Relaxed point defects in GeSb4Te7 (P-3m1)

Each is one defect in a periodic cell, named by the atoms that it adds and removes. Nearby atoms may have rearranged, and its site needn't be the most stable one. Unless it was free, the lattice is the bulk crystal's, which may come from another functional.

Mo in place of one Ge atom (Ge6MoSb28Te49, charge +2, atomic moments summing to 1.9 μB), relaxed in HSE06:
84
Lattice="-8.5407 -7.3964 0 2.1352 -11.0947 0 -2.1352 -3.6982 24.0549" pbc="T T T"
Ge -4.255 -7.406 -0.002
Te 0.089 -9.92 1.572
Te -6.504 -6.217 1.554
Te -2.138 -6.165 1.633
Te -0.011 -2.342 1.563
Te -6.415 -13.557 1.654
Te -2.159 -13.563 1.651
Te -4.274 -9.861 1.652
Sb -6.391 -16.058 3.611
Sb -4.277 -12.332 3.627
Sb 0 -12.306 3.618
Sb -6.441 -8.647 3.608
Sb -2.199 -8.629 3.656
Sb 0.019 -4.999 3.659
Sb -4.24 -4.888 3.66
Te -6.44 -18.495 5.292
Te -4.3 -14.789 5.282
Te -6.448 -11.082 5.292
Te -2.163 -11.089 5.287
Te -4.303 -7.406 5.29
Te -0.014 -7.394 5.289
Te -2.183 -3.699 5.291
Te -4.25 -17.259 8.403
Te -6.381 -13.557 8.402
Te -2.115 -13.563 8.408
Te -8.524 -9.867 8.405
Te -4.245 -9.864 8.403
Te 0.019 -9.865 8.407
Te -2.112 -6.167 8.407
Sb -6.409 -16.014 10.069
Sb -8.537 -12.319 10.07
Sb -4.267 -12.315 10.076
Sb 0 -12.323 10.078
Sb -6.4 -8.618 10.071
Sb -2.133 -8.619 10.072
Sb -4.268 -4.916 10.08
Te -6.403 -18.489 12.027
Te -4.265 -14.793 12.022
Te -6.405 -11.096 12.023
Te -2.135 -11.094 12.026
Te -4.275 -7.397 12.026
Te 0 -7.396 12.024
Te -2.138 -3.701 12.023
Sb -4.272 -17.274 13.969
Sb -6.407 -13.571 13.977
Sb -2.14 -13.572 13.978
Sb -8.541 -9.868 13.971
Sb -4.273 -9.875 13.974
Sb -0.003 -9.871 13.981
Sb -2.132 -6.175 13.982
Te -6.429 -16.023 15.644
Te -8.559 -12.326 15.644
Te -4.297 -12.325 15.649
Te -0.016 -12.323 15.645
Te -6.427 -8.627 15.641
Te -2.16 -8.633 15.649
Te -4.29 -4.93 15.648
Te -6.358 -18.491 18.734
Te -8.529 -14.796 18.737
Te -4.237 -14.782 18.738
Te -6.378 -11.104 18.739
Te -2.093 -11.109 18.734
Te -4.242 -7.398 18.743
Te -2.101 -3.693 18.736
Sb -4.299 -17.302 20.368
Sb -8.557 -17.192 20.362
Sb -6.338 -13.56 20.371
Sb -2.098 -13.543 20.417
Sb -8.537 -9.886 20.41
Sb -4.26 -9.858 20.399
Sb -2.147 -6.132 20.413
Te -6.404 -16.024 22.395
Te -4.27 -12.329 22.372
Te -6.381 -8.625 22.377
Te -2.13 -8.633 22.371
Te -8.531 -19.848 22.466
Te -2.036 -15.971 22.474
Te -8.628 -12.269 22.454
Ge -6.378 -18.483 24.045
Ge -8.547 -14.813 24.036
Ge -4.282 -14.786 24.029
Ge -2.126 -11.075 24.047
Ge -4.291 -7.405 24.032
Mo -2.134 -3.698 24.041

Mo in place of one Ge atom (Ge6MoSb28Te49, charge +1, atomic moments summing to 0.9 μB), relaxed in HSE06:
84
Lattice="-8.5407 -7.3964 0 2.1352 -11.0947 0 -2.1352 -3.6982 24.0549" pbc="T T T"
Ge -4.27 -7.396 -0.002
Te 0.096 -9.934 1.55
Te -6.534 -6.217 1.541
Te -2.158 -13.568 1.643
Te -6.423 -13.545 1.649
Te -4.269 -9.861 1.646
Te -2.141 -6.167 1.637
Te -0.01 -2.324 1.551
Sb -6.403 -16.052 3.598
Sb -4.289 -12.33 3.621
Sb -0.013 -12.308 3.616
Sb -6.439 -8.643 3.611
Sb -2.194 -8.622 3.643
Sb 0.002 -4.99 3.638
Sb -4.255 -4.897 3.645
Te -6.45 -18.478 5.295
Te -4.305 -14.801 5.273
Te -6.459 -11.079 5.287
Te -2.161 -11.074 5.277
Te -4.294 -7.399 5.273
Te -0.014 -7.376 5.266
Te -2.197 -3.701 5.27
Te -6.367 -13.564 8.402
Te -2.103 -13.569 8.4
Te -8.512 -9.867 8.393
Te -4.236 -9.872 8.401
Te 0.037 -9.864 8.398
Te -6.373 -6.167 8.401
Te -2.097 -6.17 8.401
Sb -6.399 -16.015 10.077
Sb -8.529 -12.318 10.071
Sb -4.258 -12.318 10.084
Sb 0.01 -12.326 10.075
Sb -6.394 -8.617 10.074
Sb -2.125 -8.622 10.073
Sb -4.257 -4.919 10.083
Te -6.394 -18.496 12.019
Te -8.532 -14.792 12.016
Te -4.255 -14.793 12.019
Te -6.396 -11.098 12.015
Te -2.124 -11.093 12.018
Te -4.264 -7.399 12.016
Te -2.125 -3.698 12.016
Sb -4.262 -17.275 13.955
Sb -6.397 -13.573 13.959
Sb -2.127 -13.576 13.96
Sb -8.53 -9.869 13.96
Sb -4.26 -9.878 13.954
Sb 0.01 -9.875 13.962
Sb -2.125 -6.178 13.96
Te -6.425 -16.023 15.636
Te -8.556 -12.328 15.636
Te -4.287 -12.324 15.639
Te -0.009 -12.324 15.642
Te -6.416 -8.623 15.639
Te -2.151 -8.629 15.634
Te -4.285 -4.927 15.639
Te -2.095 -11.101 18.744
Te -2.101 -3.707 18.736
Te -6.357 -18.487 18.763
Te -8.535 -14.811 18.767
Te -4.256 -14.785 18.764
Te -6.391 -11.108 18.752
Te -4.248 -7.38 18.761
Sb -4.308 -17.291 20.394
Sb -8.567 -17.201 20.393
Sb -6.369 -13.569 20.381
Sb -2.123 -13.542 20.421
Sb -8.549 -9.877 20.416
Sb -4.279 -9.855 20.409
Sb -2.164 -6.131 20.43
Te -6.411 -16.017 22.393
Te -4.281 -12.323 22.383
Te -6.393 -8.618 22.389
Te -2.129 -8.639 22.379
Te -8.541 -19.862 22.481
Te -2.015 -15.969 22.486
Te -8.647 -12.253 22.482
Ge -6.403 -18.489 24.046
Ge -8.564 -14.808 24.042
Ge -4.298 -14.791 24.031
Mo -0.006 -14.792 24.043
Ge -2.146 -11.078 24.038
Ge -4.3 -7.395 24.046

Mo in place of one Ge atom (Ge6MoSb28Te49), relaxed in HSE06:
84
Lattice="-8.5407 -7.3964 0 2.1352 -11.0947 0 -2.1352 -3.6982 24.0549" pbc="T T T"
Ge -6.41 -11.097 0.012
Te 0.082 -9.947 1.498
Te -6.516 -6.252 1.539
Te -0.002 -2.307 1.54
Te -2.156 -13.562 1.635
Te -6.419 -13.538 1.641
Te -4.27 -9.875 1.638
Te -2.126 -6.161 1.624
Sb -6.396 -16.07 3.561
Sb -4.285 -12.323 3.609
Sb -0.001 -12.32 3.579
Sb -2.083 -8.652 3.58
Sb -6.381 -8.617 3.594
Sb 0.013 -4.958 3.595
Sb -4.268 -4.923 3.608
Te -4.333 -14.819 5.232
Te -4.245 -7.414 5.231
Te -0.013 -7.363 5.237
Te -2.2 -3.681 5.242
Te -6.451 -18.474 5.253
Te -6.427 -11.079 5.259
Te -2.147 -11.091 5.255
Te -4.248 -17.266 8.407
Te -6.381 -13.564 8.406
Te -2.119 -13.565 8.409
Te -8.524 -9.868 8.404
Te -4.245 -9.866 8.4
Te 0.023 -9.861 8.406
Te -2.111 -6.169 8.41
Sb -6.41 -16.014 10.075
Sb -8.539 -12.316 10.072
Sb -4.269 -12.312 10.075
Sb -0.002 -12.32 10.075
Sb -6.402 -8.616 10.077
Sb -2.139 -8.621 10.074
Sb -4.271 -4.918 10.079
Te -6.405 -18.495 12.024
Te -4.268 -14.792 12.023
Te -6.406 -11.098 12.02
Te -2.137 -11.093 12.025
Te -4.276 -7.395 12.021
Te -0.002 -7.4 12.022
Te -2.137 -3.694 12.023
Sb -4.272 -17.269 13.97
Sb -6.406 -13.572 13.968
Sb -2.14 -13.571 13.974
Sb -8.539 -9.871 13.972
Sb -4.272 -9.876 13.967
Sb 0.001 -9.873 13.979
Sb -2.133 -6.174 13.976
Te -6.432 -16.018 15.638
Te -8.566 -12.329 15.64
Te -4.301 -12.322 15.642
Te -0.016 -12.325 15.646
Te -6.424 -8.624 15.638
Te -2.162 -8.627 15.639
Te -4.294 -4.923 15.643
Te -6.319 -18.483 18.779
Te -8.555 -14.826 18.776
Te -4.261 -14.788 18.803
Te -6.405 -11.114 18.783
Te -2.093 -11.118 18.775
Te -4.225 -7.368 18.785
Te -2.106 -3.712 18.777
Sb -4.28 -17.277 20.418
Sb -8.532 -17.209 20.419
Sb -6.422 -13.568 20.411
Sb -8.543 -9.921 20.437
Sb -4.25 -9.866 20.424
Sb -2.134 -13.532 20.466
Sb -2.18 -6.122 20.478
Te -6.42 -16.035 22.409
Te -4.279 -12.32 22.373
Te -6.375 -8.63 22.407
Te -2.137 -8.646 22.387
Te -8.56 -19.866 22.505
Te -1.999 -15.94 22.525
Te -8.629 -12.22 22.515
Ge -6.367 -18.525 24.024
Ge -4.303 -14.783 24.044
Mo -10.673 -11.094 24.048
Ge -6.385 -11.099 24.037
Ge -2.136 -11.085 24.025
Ge -4.262 -7.382 24.041

B in place of one Ge atom (BGe6Sb28Te49, charge -1), loosely relaxed in r2SCAN+rVV10:
84
Lattice="-8.5407 -7.3964 0 2.1352 -11.0947 0 -2.1352 -3.6982 24.0549" pbc="T T T"
Ge -2.083 -11.099 -0.002
Ge -6.445 -11.037 -0.002
B -8.47 -7.379 0.039
Te 0.094 -9.916 1.6
Te -6.55 -6.236 1.573
Te -2.158 -6.165 1.639
Te -0.025 -2.328 1.578
Te -6.415 -13.555 1.657
Te -2.148 -13.55 1.654
Te -4.287 -9.863 1.655
Sb -2.078 -8.644 3.548
Sb -0.031 -12.345 3.643
Sb -6.413 -8.631 3.645
Sb -4.332 -4.994 3.568
Sb -0.028 -4.863 3.554
Sb -6.433 -16.01 3.655
Sb -4.286 -12.328 3.656
Te -4.311 -14.79 5.348
Te -6.471 -11.08 5.337
Te -2.167 -11.069 5.337
Te -4.276 -7.398 5.303
Te -0.048 -7.332 5.294
Te -2.221 -3.724 5.293
Te -6.451 -18.481 5.356
Te -6.386 -13.566 8.335
Te -2.112 -13.564 8.332
Te -8.528 -9.872 8.333
Te -4.25 -9.869 8.334
Te 0.022 -9.858 8.33
Te -6.38 -6.17 8.329
Te -2.114 -6.173 8.337
Sb -6.401 -16.016 10.045
Sb -8.541 -12.318 10.048
Sb -4.268 -12.319 10.045
Sb 0.002 -12.314 10.047
Sb -6.406 -8.619 10.042
Sb -2.134 -8.622 10.047
Sb -4.269 -4.921 10.045
Te -6.406 -18.492 12.027
Te -4.269 -14.793 12.028
Te -6.406 -11.095 12.028
Te -2.137 -11.097 12.027
Te -4.276 -7.4 12.028
Te -0.001 -7.397 12.028
Te -2.138 -3.699 12.029
Sb -4.273 -17.269 14.011
Sb -6.408 -13.568 14.011
Sb -2.135 -13.57 14.014
Sb -8.544 -9.875 14.008
Sb -4.273 -9.872 14.011
Sb -0.002 -9.872 14.007
Sb -2.14 -6.174 14.012
Te -6.43 -16.02 15.722
Te -2.164 -16.02 15.728
Te -8.567 -12.331 15.727
Te -4.293 -12.323 15.724
Te -0.016 -12.32 15.723
Te -6.434 -8.627 15.725
Te -2.159 -8.624 15.725
Te -6.341 -18.474 18.748
Te -8.505 -14.857 18.749
Te -4.276 -14.792 18.746
Te -6.388 -11.123 18.707
Te -2.091 -11.108 18.712
Te -4.245 -7.397 18.701
Te -2.109 -3.716 18.687
Sb -2.136 -13.561 20.4
Sb -4.266 -9.857 20.39
Sb -8.526 -9.834 20.391
Sb -2.126 -6.178 20.396
Sb -8.513 -17.331 20.488
Sb -4.199 -17.183 20.502
Sb -6.47 -13.545 20.489
Te -6.402 -16.027 22.409
Te -2.033 -15.975 22.45
Te -4.269 -12.329 22.391
Te -6.409 -8.64 22.393
Te -2.139 -8.638 22.391
Te -8.527 -19.856 22.465
Te -8.654 -12.275 22.453
Ge -6.44 -18.542 24.048
Ge -6.465 -11.095 24.042
Ge -2.109 -11.149 24.045
Ge -4.251 -7.338 24.04

B in place of one Ge atom (BGe6Sb28Te49, charge +1), relaxed in r2SCAN+rVV10:
84
Lattice="-8.5407 -7.3964 0 2.1352 -11.0947 0 -2.1352 -3.6982 24.0549" pbc="T T T"
Ge -4.156 -14.795 0.101
Ge -6.474 -11.186 0.112
Ge -2.177 -10.98 0.112
Ge -0.064 -7.478 0.091
Ge -4.315 -7.268 0.104
Ge -2.019 -3.724 0.084
Te -6.41 -13.592 1.642
Te -4.315 -9.852 1.65
Te -2.109 -13.543 1.656
Te -0.034 -9.85 1.732
Te -2.14 -6.171 1.653
Te -6.386 -6.112 1.719
Te 0 -2.508 1.715
Sb -4.374 -4.973 3.649
Sb -0.015 -4.831 3.635
Sb -4.277 -12.334 3.664
Sb -2.059 -8.688 3.652
Sb -6.482 -16.02 3.794
Sb 0 -12.375 3.774
Sb -6.39 -8.592 3.763
Te -6.439 -18.479 5.429
Te -4.311 -14.766 5.375
Te -6.421 -11.087 5.356
Te -2.183 -11.107 5.378
Te -4.337 -7.367 5.385
Te -0.061 -7.413 5.404
Te -2.107 -3.681 5.394
Te -4.262 -17.253 8.365
Te -6.39 -13.568 8.356
Te -2.105 -13.566 8.356
Te -8.507 -9.864 8.363
Te -4.251 -9.863 8.35
Te 0.023 -9.873 8.365
Te -2.121 -6.166 8.358
Sb -6.405 -16.014 10.069
Sb -8.539 -12.318 10.064
Sb -4.272 -12.314 10.062
Sb 0.004 -12.315 10.069
Sb -6.406 -8.616 10.06
Sb -2.137 -8.621 10.057
Sb -4.267 -4.914 10.065
Te -6.408 -18.495 12.038
Te -4.265 -14.78 12.039
Te -6.409 -11.096 12.024
Te -2.136 -11.099 12.027
Te -4.268 -7.387 12.037
Te -0.004 -7.397 12.035
Te -2.141 -3.698 12.043
Sb -4.269 -17.268 13.983
Sb -6.414 -13.561 13.991
Sb -2.141 -13.575 13.999
Sb -8.547 -9.871 14.006
Sb -4.271 -9.87 13.98
Sb -0.002 -9.873 13.998
Sb -2.135 -6.175 13.986
Te -6.436 -16.017 15.682
Te -2.169 -16.02 15.702
Te -8.563 -12.338 15.709
Te -4.298 -12.314 15.684
Te -0.004 -12.317 15.712
Te -6.42 -8.623 15.68
Te -2.167 -8.627 15.684
Te -6.304 -18.454 18.646
Te -4.3 -14.766 18.647
Te -6.354 -11.119 18.627
Te -2.093 -11.079 18.625
Te -4.253 -7.425 18.635
Te -2.105 -3.723 18.627
Te -8.518 -14.877 18.67
Sb -6.337 -13.595 20.348
Sb -2.141 -13.499 20.295
Sb -8.451 -9.863 20.299
Sb -2.177 -6.225 20.323
Sb -4.296 -17.292 20.361
Sb -8.524 -17.201 20.371
Sb -4.248 -9.871 20.386
Te -6.389 -16.025 22.349
Te -2.122 -8.667 22.346
Te -4.29 -12.329 22.351
Te -6.379 -8.616 22.351
Te -8.526 -20.024 22.501
Te -1.889 -15.889 22.509
Te -8.763 -12.187 22.456
B -2.126 -3.714 22.638

B in place of one Ge atom (BGe6Sb28Te49, charge +1), relaxed in HSE06:
84
Lattice="-8.5407 -7.3964 0 2.1352 -11.0947 0 -2.1352 -3.6982 24.0549" pbc="T T T"
Ge -4.144 -14.789 0.1
Ge -6.467 -11.206 0.11
Ge -2.191 -10.973 0.108
Ge -0.073 -7.47 0.09
Ge -4.303 -7.261 0.1
Ge -2.02 -3.731 0.075
Te -6.405 -13.591 1.625
Te -2.113 -13.543 1.646
Te -4.314 -9.856 1.638
Te -2.143 -6.164 1.645
Te -0.075 -9.821 1.73
Te -6.342 -6.091 1.719
Te -0.008 -2.555 1.711
Sb -4.277 -12.328 3.628
Sb -2.032 -8.704 3.621
Sb -4.409 -4.986 3.625
Sb -0.019 -4.791 3.612
Sb -6.499 -16.016 3.796
Sb -0.006 -12.389 3.767
Sb -6.381 -8.583 3.76
Te -4.333 -14.771 5.313
Te -6.413 -11.063 5.297
Te -2.179 -11.13 5.315
Te -4.375 -7.357 5.347
Te -6.446 -18.488 5.373
Te -0.059 -7.45 5.361
Te -2.077 -3.656 5.357
Te -4.254 -17.255 8.418
Te -6.389 -13.569 8.416
Te -2.104 -13.56 8.41
Te -8.506 -9.86 8.414
Te -4.248 -9.86 8.406
Te 0.026 -9.872 8.419
Te -2.117 -6.166 8.41
Sb -6.401 -16.02 10.085
Sb -8.537 -12.314 10.087
Sb -4.27 -12.309 10.088
Sb 0.003 -12.313 10.09
Sb -6.41 -8.619 10.079
Sb -2.137 -8.62 10.08
Sb -4.266 -4.911 10.083
Te -6.405 -18.497 12.032
Te -4.264 -14.782 12.033
Te -6.41 -11.097 12.017
Te -2.136 -11.1 12.018
Te -4.268 -7.385 12.031
Te -0.009 -7.393 12.029
Te -2.139 -3.699 12.036
Sb -4.267 -17.271 13.97
Sb -6.416 -13.562 13.977
Sb -2.147 -13.576 13.98
Sb -8.547 -9.866 13.994
Sb -4.269 -9.87 13.967
Sb 0.002 -9.872 13.978
Sb -2.135 -6.176 13.967
Te -6.435 -16.021 15.633
Te -2.17 -16.02 15.645
Te -4.3 -12.315 15.641
Te -6.416 -8.624 15.639
Te -2.164 -8.632 15.637
Te -8.567 -12.329 15.651
Te -0.011 -12.315 15.655
Te -6.288 -18.449 18.695
Te -8.521 -14.892 18.729
Te -4.318 -14.759 18.707
Te -6.346 -11.117 18.691
Te -2.092 -11.08 18.697
Te -4.252 -7.427 18.696
Te -2.106 -3.716 18.697
Sb -2.132 -13.502 20.318
Sb -8.439 -9.879 20.328
Sb -2.186 -6.222 20.345
Sb -4.31 -17.304 20.383
Sb -8.518 -17.186 20.401
Sb -6.321 -13.599 20.38
Sb -4.248 -9.873 20.412
Te -6.386 -16.028 22.34
Te -4.273 -12.332 22.338
Te -2.126 -8.655 22.334
Te -6.385 -8.63 22.334
Te -8.533 -20.04 22.494
Te -1.873 -15.89 22.503
Te -8.769 -12.17 22.455
B -2.125 -3.715 22.617

B in place of one Ge atom (BGe6Sb28Te49, charge -1), relaxed in HSE06:
84
Lattice="-8.5407 -7.3964 0 2.1352 -11.0947 0 -2.1352 -3.6982 24.0549" pbc="T T T"
Ge -6.308 -10.946 0.047
Ge -4.114 -7.31 0.016
Ge -2.079 -11.043 0.132
B -7.516 -7.901 0.307
Te -6.542 -6.336 1.479
Te 0.043 -2.13 1.464
Te -6.446 -13.583 1.704
Te -2.139 -13.55 1.656
Te -4.276 -9.856 1.674
Te -0.028 -9.868 1.697
Te -2.118 -6.167 1.693
Sb -1.946 -8.603 3.514
Sb 0.155 -4.734 3.45
Sb -4.191 -12.315 3.604
Sb -6.436 -15.926 3.719
Sb -0.002 -12.252 3.747
Sb -4.194 -4.979 3.73
Sb -6.308 -8.554 3.846
Te -4.331 -14.772 5.31
Te -6.442 -11.082 5.277
Te -2.183 -11.144 5.315
Te -0.018 -7.482 5.303
Te -2.209 -3.729 5.276
Te -6.461 -18.541 5.374
Te -4.292 -7.357 5.421
Te -4.347 -17.298 8.4
Te -6.477 -13.608 8.403
Te -2.21 -13.611 8.396
Te -8.611 -9.912 8.394
Te -4.336 -9.902 8.397
Te -0.068 -9.911 8.394
Te -2.191 -6.206 8.398
Sb -6.478 -16.048 10.081
Sb -4.341 -12.353 10.069
Sb -8.615 -12.341 10.073
Sb -0.075 -12.335 10.068
Sb -6.491 -8.642 10.071
Sb -2.213 -8.648 10.061
Sb -4.351 -4.943 10.067
Te -6.504 -18.534 12.014
Te -4.371 -14.837 12.017
Te -6.496 -11.128 12.03
Te -2.229 -11.146 12.021
Te -4.364 -7.445 12.023
Te -0.096 -7.436 12.028
Te -2.233 -3.741 12.024
Sb -4.339 -17.302 13.972
Sb -6.487 -13.594 13.973
Sb -2.21 -13.589 13.974
Sb -8.624 -9.908 13.959
Sb -4.346 -9.899 13.969
Sb -0.083 -9.89 13.973
Sb -2.209 -6.205 13.968
Te -6.525 -16.067 15.638
Te -2.254 -16.072 15.642
Te -8.658 -12.351 15.639
Te -4.384 -12.364 15.645
Te -0.126 -12.364 15.637
Te -6.525 -8.671 15.635
Te -2.245 -8.672 15.651
Te -6.416 -18.511 18.718
Te -8.495 -14.749 18.723
Te -6.341 -11.07 18.726
Te -2.097 -11.1 18.733
Te -4.207 -7.378 18.744
Te -2.137 -3.679 18.707
Te -4.266 -14.78 18.77
Sb -6.33 -13.503 20.341
Sb -2.092 -6.12 20.288
Sb -2.011 -13.44 20.43
Sb -4.149 -9.836 20.409
Sb -8.465 -9.738 20.362
Sb -8.42 -17.309 20.472
Sb -4.123 -17.103 20.549
Te -8.543 -19.659 22.31
Te -6.4 -16.062 22.37
Te -2.147 -16.008 22.369
Te -4.245 -12.306 22.376
Te -6.388 -8.628 22.383
Te -2.123 -8.619 22.388
Te -8.59 -12.274 22.527
Ge -4.09 -7.259 23.947
Ge -6.237 -18.417 23.989
Ge -2.085 -10.991 23.998

B in place of one Ge atom (BGe6Sb28Te49, atomic moments summing to 0.4 μB), relaxed in HSE06:
84
Lattice="-8.5407 -7.3964 0 2.1352 -11.0947 0 -2.1352 -3.6982 24.0549" pbc="T T T"
Ge -0.049 -7.49 0.046
Ge -2.018 -3.726 0.038
Ge -4.174 -14.796 0.075
Ge -6.468 -11.173 0.095
Ge -2.161 -10.997 0.082
Ge -4.311 -7.256 0.065
Te -6.398 -13.573 1.622
Te -2.126 -13.554 1.64
Te -4.298 -9.865 1.631
Te -2.138 -6.168 1.634
Te -0.052 -9.837 1.706
Te -6.35 -6.106 1.703
Te -0.013 -2.54 1.698
Sb -4.279 -12.326 3.594
Sb -2.016 -8.704 3.577
Sb -4.41 -5.003 3.58
Sb -0.023 -4.781 3.579
Sb -0.017 -12.394 3.749
Sb -6.371 -8.59 3.736
Sb -6.494 -15.999 3.774
Te -6.442 -18.485 5.339
Te -4.33 -14.768 5.291
Te -6.414 -11.071 5.28
Te -2.178 -11.119 5.294
Te -0.057 -7.452 5.347
Te -4.374 -7.361 5.327
Te -2.074 -3.657 5.338
Te -4.254 -17.255 8.425
Te -6.387 -13.568 8.42
Te -2.106 -13.564 8.419
Te -8.505 -9.863 8.422
Te -4.246 -9.866 8.417
Te 0.026 -9.874 8.423
Te -2.115 -6.166 8.42
Sb -6.403 -16.018 10.082
Sb -8.537 -12.313 10.09
Sb -4.272 -12.312 10.087
Sb 0.001 -12.311 10.09
Sb -6.41 -8.622 10.079
Sb -2.135 -8.617 10.084
Sb -4.268 -4.916 10.086
Te -6.405 -18.495 12.034
Te -4.267 -14.786 12.038
Te -6.405 -11.096 12.022
Te -2.135 -11.101 12.021
Te -4.266 -7.391 12.033
Te -0.006 -7.394 12.029
Te -2.136 -3.7 12.036
Sb -4.269 -17.27 13.969
Sb -6.414 -13.567 13.977
Sb -2.142 -13.574 13.98
Sb -8.548 -9.87 13.988
Sb -4.27 -9.869 13.975
Sb 0.001 -9.873 13.977
Sb -2.134 -6.175 13.971
Te -6.431 -16.021 15.632
Te -2.169 -16.021 15.648
Te -4.3 -12.321 15.638
Te -6.421 -8.624 15.639
Te -2.16 -8.63 15.641
Te -8.567 -12.33 15.653
Te -0.013 -12.315 15.652
Te -4.315 -14.765 18.739
Te -6.361 -11.104 18.72
Te -2.106 -11.097 18.717
Te -4.241 -7.427 18.712
Te -2.086 -3.712 18.713
Te -6.301 -18.451 18.758
Te -8.5 -14.877 18.756
Sb -2.138 -13.499 20.345
Sb -8.503 -17.266 20.407
Sb -4.272 -17.205 20.417
Sb -6.408 -13.575 20.41
Sb -8.477 -9.891 20.362
Sb -4.26 -9.859 20.426
Sb -2.17 -6.215 20.362
Te -6.392 -16.031 22.333
Te -4.263 -12.331 22.349
Te -2.122 -8.649 22.342
Te -6.39 -8.632 22.353
Te -8.544 -20.022 22.483
Te -1.885 -15.9 22.489
Te -8.771 -12.178 22.462
B -2.13 -3.713 22.789

Co in place of one Ge atom (CoGe6Sb28Te49, charge +1), loosely relaxed in r2SCAN+rVV10:
84
Lattice="-8.5407 -7.3964 0 2.1352 -11.0947 0 -2.1352 -3.6982 24.0549" pbc="T T T"
Ge -6.421 -11.084 -0.001
Ge -2.134 -11.094 -0.002
Ge -4.287 -7.39 -0.002
Ge -2.142 -3.659 0.007
Te 0.181 -9.979 1.506
Te -6.627 -6.286 1.477
Te -0.004 -2.212 1.494
Te -2.156 -13.569 1.658
Te -6.423 -13.548 1.654
Te -4.275 -9.862 1.669
Te -2.143 -6.169 1.655
Sb -6.389 -16.052 3.618
Sb -0.015 -12.311 3.624
Sb -6.426 -8.644 3.635
Sb -2.165 -8.623 3.626
Sb 0.011 -4.977 3.633
Sb -4.28 -12.331 3.655
Sb -4.257 -4.917 3.66
Te -6.444 -18.481 5.344
Te -4.294 -14.813 5.332
Te -6.471 -11.089 5.341
Te -2.154 -11.066 5.33
Te -4.264 -7.412 5.32
Te -0.012 -7.356 5.29
Te -2.204 -3.719 5.309
Te -6.378 -13.562 8.339
Te -2.119 -13.563 8.341
Te -8.536 -9.87 8.329
Te -4.246 -9.866 8.337
Te 0.022 -9.854 8.329
Te -6.377 -6.172 8.339
Te -2.105 -6.169 8.34
Sb -0.002 -12.321 10.047
Sb -2.13 -8.62 10.05
Sb -6.405 -16.012 10.051
Sb -8.538 -12.318 10.051
Sb -4.27 -12.311 10.06
Sb -6.408 -8.618 10.05
Sb -4.265 -4.916 10.061
Te -6.408 -18.497 12.028
Te -4.263 -14.793 12.029
Te -6.406 -11.098 12.026
Te -2.135 -11.093 12.03
Te -4.277 -7.398 12.026
Te -0.001 -7.397 12.028
Te -2.134 -3.693 12.028
Sb -4.276 -17.275 13.993
Sb -6.41 -13.57 14.004
Sb -2.133 -13.572 14.006
Sb -8.539 -9.869 14.009
Sb -4.271 -9.878 13.996
Sb -0.002 -9.871 14.004
Sb -2.136 -6.178 14.004
Te -6.435 -16.022 15.712
Te -2.165 -16.02 15.714
Te -8.563 -12.338 15.723
Te -4.295 -12.325 15.717
Te -0.006 -12.321 15.724
Te -6.424 -8.628 15.713
Te -2.163 -8.629 15.714
Te -6.341 -18.474 18.737
Te -4.293 -14.781 18.72
Te -6.398 -11.123 18.715
Te -2.08 -11.101 18.704
Te -4.255 -7.379 18.715
Te -2.107 -3.713 18.695
Te -8.539 -14.837 18.752
Sb -4.295 -17.271 20.39
Sb -8.564 -17.214 20.419
Sb -6.387 -13.566 20.416
Sb -2.127 -13.545 20.409
Sb -8.542 -9.876 20.424
Sb -4.275 -9.856 20.397
Sb -2.165 -6.135 20.433
Te -6.406 -16.02 22.397
Te -4.28 -12.33 22.38
Te -6.398 -8.619 22.393
Te -2.134 -8.644 22.394
Te -8.723 -12.216 22.539
Te -8.551 -19.976 22.559
Te -1.933 -15.902 22.575
Ge -6.424 -18.522 24.046
Co -2.136 -3.703 24.048
Ge -2.137 -11.102 24.052
